Relaxed structures: Fm-3m NdN(100) on P-3m1 MgBe2N2(0001)

3 cells of NdN(100) on 5 of MgBe2N2(0001), with [001] along [1-100]; the film is strained by −1.1% and −4.8% in the plane and +1.9% along its normal. The learned potential PET-MAD placed the film on the substrate, for up to three pairs of terminations. DFT then relaxed up to 6 Å on each side of the interface, with the rest of the substrate held and the rest of the film rigid, and the same atoms of each slab alone.

The interface (40 Be, 20 Mg, 67 N and 27 Nd atoms), relaxed in r2SCAN+rVV10:
154
Lattice="0 5.0874 0 -7.343 -2.5437 0 0 0 56" pbc="T T F"
Be -5.872 -1.695 6.861
Be -7.34 0.849 6.861
Be -4.403 0.849 6.861
Be -1.466 0.849 6.861
Be -2.935 3.392 6.861
N -7.341 -0.847 7.208
N -4.404 -0.847 7.208
N -5.872 1.696 7.208
N -2.935 1.696 7.208
N -1.466 4.24 7.208
Mg -7.338 -2.542 8.655
Mg -5.869 0.002 8.655
Mg -2.932 0.002 8.655
Mg -4.4 2.545 8.655
Mg -1.463 2.545 8.655
N -5.87 -1.695 10.057
N -7.339 0.849 10.057
N -4.402 0.849 10.057
N -1.465 0.849 10.057
N -2.933 3.393 10.057
Be -7.34 -0.846 10.529
Be -4.403 -0.846 10.529
Be -5.872 1.697 10.529
Be -2.934 1.697 10.529
Be -1.466 4.241 10.529
Be -5.874 -1.696 11.82
Be -4.406 0.848 11.82
Be -1.469 0.848 11.82
Be -2.937 3.392 11.82
Be 0 3.392 11.82
N -4.406 -0.848 12.3
N -5.874 1.696 12.3
N -2.937 1.696 12.3
N 0 1.696 12.3
N -1.469 4.239 12.3
Mg -5.874 0 13.697
Mg -2.937 0 13.697
Mg 0 0 13.697
Mg -4.406 2.544 13.697
Mg -1.469 2.544 13.697
N -5.874 -1.696 15.093
N -4.406 0.848 15.093
N -1.469 0.848 15.093
N -2.937 3.392 15.093
N 0 3.392 15.093
Be -4.406 -0.848 15.572
Be -5.874 1.696 15.572
Be -2.937 1.696 15.572
Be 0 1.696 15.572
Be -1.469 4.239 15.572
Be -5.874 -1.696 16.874
Be -4.406 0.848 16.874
Be -1.469 0.848 16.874
Be -2.937 3.392 16.874
Be 0 3.392 16.874
N -4.406 -0.848 17.353
N -5.874 1.696 17.353
N -2.937 1.696 17.353
N 0 1.696 17.353
N -1.469 4.239 17.353
Mg -5.874 0 18.75
Mg -2.937 0 18.75
Mg 0 0 18.75
Mg -4.406 2.544 18.75
Mg -1.469 2.544 18.75
N -5.874 -1.696 20.146
N -4.406 0.848 20.146
N -1.469 0.848 20.146
N -2.937 3.392 20.146
N 0 3.392 20.146
Be -4.406 -0.848 20.626
Be -5.874 1.696 20.626
Be -2.937 1.696 20.626
Be 0 1.696 20.626
Be -1.469 4.239 20.626
Be -5.874 -1.714 21.891
Be -4.368 0.831 21.92
Be -0.038 3.375 21.92
Be -1.486 0.878 21.952
Be -2.92 3.422 21.952
N -4.402 -0.85 22.378
N -5.874 1.686 22.377
N -2.929 1.704 22.439
N -0.004 1.694 22.378
N -1.477 4.248 22.439
Mg -5.874 -0.016 23.624
Mg -0.041 0.003 23.724
Mg -4.365 2.546 23.724
Mg -2.839 0.077 24.046
Mg -1.567 2.621 24.046
N -5.874 -1.756 25.029
N -7.275 0.832 25.263
N -4.474 0.832 25.262
N -1.29 0.899 25.338
Be -5.874 1.665 25.325
N -3.116 3.443 25.337
Be -7.18 -0.856 25.426
Be -4.568 -0.856 25.425
Be -3.383 1.952 26.087
Be -1.024 4.496 26.087
Nd -3.443 -0.551 27.819
Nd -0.961 1.993 27.82
N -3.411 1.931 27.855
N -0.999 4.474 27.856
Nd -5.873 1.98 27.993
N -5.877 -0.654 28.137
N -5.874 1.95 30.422
Nd -5.874 -0.578 30.493
N -3.403 -0.585 30.462
Nd -3.406 1.974 30.462
N -1.003 1.958 30.462
Nd -0.999 4.518 30.461
N -5.874 -0.578 33.086
Nd -3.426 -0.578 33.086
Nd -5.874 1.965 33.086
N -3.426 1.965 33.086
Nd -0.979 1.965 33.086
N -0.979 4.509 33.086
Nd -5.874 -0.578 35.708
N -3.426 -0.578 35.708
N -5.874 1.965 35.708
Nd -3.426 1.965 35.708
N -0.979 1.965 35.708
Nd -0.979 4.509 35.708
N -5.874 -0.578 38.331
Nd -3.426 -0.578 38.331
Nd -5.874 1.965 38.331
N -3.426 1.965 38.331
Nd -0.979 1.965 38.331
N -0.979 4.509 38.331
Nd -5.874 -0.578 40.953
N -3.426 -0.578 40.953
N -5.874 1.965 40.953
Nd -3.426 1.965 40.953
N -0.979 1.965 40.953
Nd -0.979 4.509 40.953
N -5.874 -0.578 43.576
Nd -3.426 -0.578 43.576
Nd -5.874 1.965 43.576
N -3.426 1.965 43.576
Nd -0.979 1.965 43.576
N -0.979 4.509 43.576
Nd -5.875 -0.582 46.296
Nd -3.428 1.962 46.296
Nd -0.98 4.506 46.296
N -3.424 -0.572 46.432
N -5.871 1.972 46.432
N -0.976 1.972 46.432
N -5.871 -0.576 48.806
N -3.423 1.968 48.806
N -0.976 4.512 48.806
Nd -3.425 -0.579 48.974
Nd -5.873 1.965 48.974
Nd -0.977 1.965 48.974

The strained slab of Fm-3m NdN(100) alone (27 N and 27 Nd atoms), relaxed in r2SCAN+rVV10:
54
Lattice="0 5.0874 0 -7.343 -2.5437 0 0 0 34.56" pbc="T T F"
Nd -3.428 -0.526 6.863
Nd -5.876 2.017 6.863
Nd -0.981 2.017 6.863
N -5.876 -0.524 6.981
N -3.428 2.02 6.981
N -0.981 4.564 6.981
Nd -5.876 -0.527 9.413
N -3.428 -0.525 9.359
N -5.876 2.019 9.359
Nd -3.428 2.017 9.413
N -0.981 2.019 9.359
Nd -0.981 4.561 9.413
N -5.876 -0.526 12.035
Nd -3.428 -0.526 12.035
Nd -5.876 2.018 12.035
N -3.428 2.018 12.035
Nd -0.981 2.018 12.035
N -0.981 4.561 12.035
Nd -5.876 -0.526 14.657
N -3.428 -0.526 14.657
N -5.876 2.018 14.657
Nd -3.428 2.018 14.657
N -0.981 2.018 14.657
Nd -0.981 4.561 14.657
N -5.876 -0.526 17.28
Nd -3.428 -0.526 17.28
Nd -5.876 2.018 17.28
N -3.428 2.018 17.28
Nd -0.981 2.018 17.28
N -0.981 4.561 17.28
Nd -5.876 -0.526 19.902
N -3.428 -0.526 19.902
N -5.876 2.018 19.902
Nd -3.428 2.018 19.902
N -0.981 2.018 19.902
Nd -0.981 4.561 19.902
N -5.876 -0.526 22.525
Nd -3.428 -0.526 22.525
Nd -5.876 2.018 22.525
N -3.428 2.018 22.525
Nd -0.981 2.018 22.525
N -0.981 4.561 22.525
Nd -5.878 -0.529 25.245
Nd -3.43 2.015 25.245
Nd -0.982 4.558 25.245
N -3.426 -0.519 25.381
N -5.873 2.024 25.381
N -0.978 2.024 25.381
N -5.873 -0.523 27.755
N -3.425 2.02 27.755
N -0.978 4.564 27.755
Nd -3.427 -0.526 27.923
Nd -5.875 2.017 27.923
Nd -0.979 2.017 27.923
